Relaxed surfaces of WV5O12 (Cmmm)

Miller indices refer to the conventional cell with roughly a = 6.5 Å, b = 6.5 Å, c = 8.7 Å. A slab's termination, or an adsorbate's site, needn't be the most stable one. Unless it was free, the lattice is the bulk crystal's, which may come from another functional.

A (100) slab with H added as an adsorbate (1 H, 36 O, 15 V and 3 W atoms, net moment 22 μB), relaxed in RPBE with the first 33 atoms held:
55
Lattice="6.6381 0 0 0 8.7787 0 0 0 23.9175" pbc="T T F"
O 0 0 6.222
O 0 2.899 6.191
O 0 5.88 6.191
O 2.071 1.402 7.18
O 4.568 1.402 7.18
V 0 1.504 7.217
O 2.045 4.389 7.23
O 4.593 4.389 7.23
V 0 7.274 7.217
O 2.071 7.377 7.18
O 4.568 7.377 7.18
V 0 4.389 7.356
W 3.319 0 7.587
V 3.319 3.011 7.55
V 3.319 5.768 7.55
O 0 0 8.744
O 0 2.931 8.699
O 0 5.848 8.699
O 3.319 2.942 9.35
O 3.319 5.837 9.35
O 3.319 0 9.386
W 0 0 10.709
O 1.322 1.419 10.709
O 5.316 1.419 10.709
V 3.319 1.599 10.709
V 0 3.022 10.709
O 1.34 4.389 10.709
V 3.319 4.389 10.709
O 5.299 4.389 10.709
V 0 5.757 10.709
V 3.319 7.18 10.709
O 1.322 7.36 10.709
O 5.316 7.36 10.709
O 3.327 0 12.034
O 3.322 2.94 12.07
O 3.322 5.838 12.07
O 6.633 0 12.684
O 6.626 2.912 12.72
O 6.626 5.866 12.72
W 3.303 0 13.83
V 3.32 3.018 13.878
V 3.32 5.76 13.878
V 0 4.389 13.963
O 2.053 1.4 14.216
V 6.634 1.609 14.17
O 2.013 4.389 14.174
O 4.622 4.389 14.186
V 6.634 7.169 14.17
O 2.053 7.379 14.216
O 4.566 1.394 14.262
O 4.566 7.385 14.262
O 0 2.837 15.321
O 0 5.941 15.321
O 0.038 0 15.385
H 5.949 0 16.029

A (100) slab with OH added as an adsorbate (1 H, 37 O, 15 V and 3 W atoms, net moment 20 μB), relaxed in RPBE with the first 33 atoms held:
56
Lattice="6.6381 0 0 0 8.7787 0 0 0 23.9175" pbc="T T F"
O 0 0 6.222
O 0 2.899 6.191
O 0 5.88 6.191
O 2.071 1.402 7.18
O 4.568 1.402 7.18
V 0 1.504 7.217
O 2.045 4.389 7.23
O 4.593 4.389 7.23
V 0 7.274 7.217
O 2.071 7.377 7.18
O 4.568 7.377 7.18
V 0 4.389 7.356
W 3.319 0 7.587
V 3.319 3.011 7.55
V 3.319 5.768 7.55
O 0 0 8.744
O 0 2.931 8.699
O 0 5.848 8.699
O 3.319 2.942 9.35
O 3.319 5.837 9.35
O 3.319 0 9.386
W 0 0 10.709
O 1.322 1.419 10.709
O 5.316 1.419 10.709
V 3.319 1.599 10.709
V 0 3.022 10.709
O 1.34 4.389 10.709
V 3.319 4.389 10.709
O 5.299 4.389 10.709
V 0 5.757 10.709
V 3.319 7.18 10.709
O 1.322 7.36 10.709
O 5.316 7.36 10.709
O 3.333 2.964 12.032
O 3.333 5.814 12.032
O 3.32 0 12.095
O 0.01 0 12.641
O 0.001 2.944 12.675
O 0.001 5.835 12.675
V 3.293 3.01 13.821
V 3.293 5.768 13.821
W 3.43 0 14.03
O 2.053 1.504 14.04
O 2.053 7.275 14.04
V 0.1 1.522 14.119
O 4.626 1.451 14.099
O 2.026 4.389 14.12
V 6.601 4.389 14.069
V 0.1 7.257 14.119
O 4.626 7.328 14.099
O 4.585 4.389 14.171
O 0.094 0 15.109
O 0.015 2.897 15.189
O 0.015 5.882 15.189
O 3.185 0 15.953
H 2.306 0 16.365

A (100) slab (36 O, 15 V and 3 W atoms, net moment 20.9 μB), relaxed in RPBE with the first 33 atoms held:
54
Lattice="6.6381 0 0 0 8.7787 0 0 0 23.9175" pbc="T T F"
O 0 0 6.222
O 0 2.899 6.191
O 0 5.88 6.191
O 2.071 1.402 7.18
O 4.568 1.402 7.18
V 0 1.504 7.217
O 2.045 4.389 7.23
O 4.593 4.389 7.23
V 0 7.274 7.217
O 2.071 7.377 7.18
O 4.568 7.377 7.18
V 0 4.389 7.356
W 3.319 0 7.587
V 3.319 3.011 7.55
V 3.319 5.768 7.55
O 0 0 8.744
O 0 2.931 8.699
O 0 5.848 8.699
O 3.319 2.942 9.35
O 3.319 5.837 9.35
O 3.319 0 9.386
W 0 0 10.709
O 1.322 1.419 10.709
O 5.316 1.419 10.709
V 3.319 1.599 10.709
V 0 3.022 10.709
O 1.34 4.389 10.709
V 3.319 4.389 10.709
O 5.299 4.389 10.709
V 0 5.757 10.709
V 3.319 7.18 10.709
O 1.322 7.36 10.709
O 5.316 7.36 10.709
O 3.32 0 12.03
O 3.321 2.942 12.068
O 3.321 5.836 12.068
O 0.002 0 12.673
O 0.002 2.928 12.717
O 0.002 5.85 12.717
W 3.323 0 13.829
V 3.321 3.01 13.866
V 3.321 5.768 13.866
V 0.007 4.389 14.073
O 2.074 1.403 14.236
O 4.57 1.403 14.235
V 0.003 1.504 14.194
O 2.046 4.389 14.186
O 4.592 4.389 14.192
V 0.003 7.274 14.194
O 2.074 7.376 14.236
O 4.57 7.376 14.235
O 0.004 0 15.191
O 0.003 2.9 15.225
O 0.003 5.878 15.225
